Crystal record: CuSnBiTe (R3m)

This crystal was built from CuSiAsS (R3m; itself a constructed crystal) by replacing S by Te, then replacing Si by Sn, then replacing As by Bi.

We optimised the atoms and lattice with plane-wave r2SCAN in our DFT code, keeping the symmetry. For comparison we relaxed it with PBEsol (our DFT code), the machine-learned potential PET-MAD-S 1.6 and the hybrid HSE06 (our DFT code).

Computing times, on virtual CPUs of a shared AMD EPYC server
Method | k-points | One run
r2SCAN (our DFT code) | 11×11×11 | 2 min on 1 CPU
PBEsol (our DFT code) | 11×11×11 | 73 s on 1 CPU
LAK (VASP) | 11×11×11 | not given
MS-PBEl (VASP) | 11×11×11 | not given
HSE12s (our DFT code) | 9×9×9 | 79 s on 8 CPUs
HSE06 (our DFT code) | 9×9×9 | 78 s on 8 CPUs
PET-MAD-S 1.6 | n/a | under 1 s on 1 CPU
One run is the wall time to compute the 4-atom cell from scratch, at fixed geometry with those k-points, plus any analysis of its bands, orbitals and charges, which differs between methods.

HSE06 tends to make a metal's bands too wide and its moments too large, so a GGA is often nearer to measurement. The density of states is a broadened average over interpolated bands, and can be 20% or more from the value at the Fermi level itself.

The crystal is trigonal (R3m). Its primitive cell in extended XYZ format, in Å:
4
Lattice="-4.4544 0 0 2.2272 -3.8576 0 2.2272 1.2859 7.3148" pbc="T T T"
Sn 2.227 -1.286 4.007
Te 2.227 -1.286 6.814
Cu 0 -2.572 7.185
Bi 0 0 2.638

Property | r2SCAN | PBEsol | PET-MAD-S 1.6 | HSE06
Formation energy (eV/atom) | −0.032 | 0.025 | −0.022 | −0.101
Volume per atom (Å³) | 31.42 | 30.54 | 31.63 | 31.68
Bulk modulus (GPa) | n/a | 47 | 41 | n/a
Density of states at E_F (states/eV per atom) | 0.11 | 0.15 | n/a | n/a
Shear modulus (GPa) | n/a | 17 | 16 | n/a
Debye temperature from elasticity (K) | n/a | 166 | 163 | n/a
Highest phonon at Γ (cm⁻¹) | 185 | 181 | 185 | 195

It has no band gap in r2SCAN.

At 0 K, r2SCAN finds no imaginary vibration at the zone centre.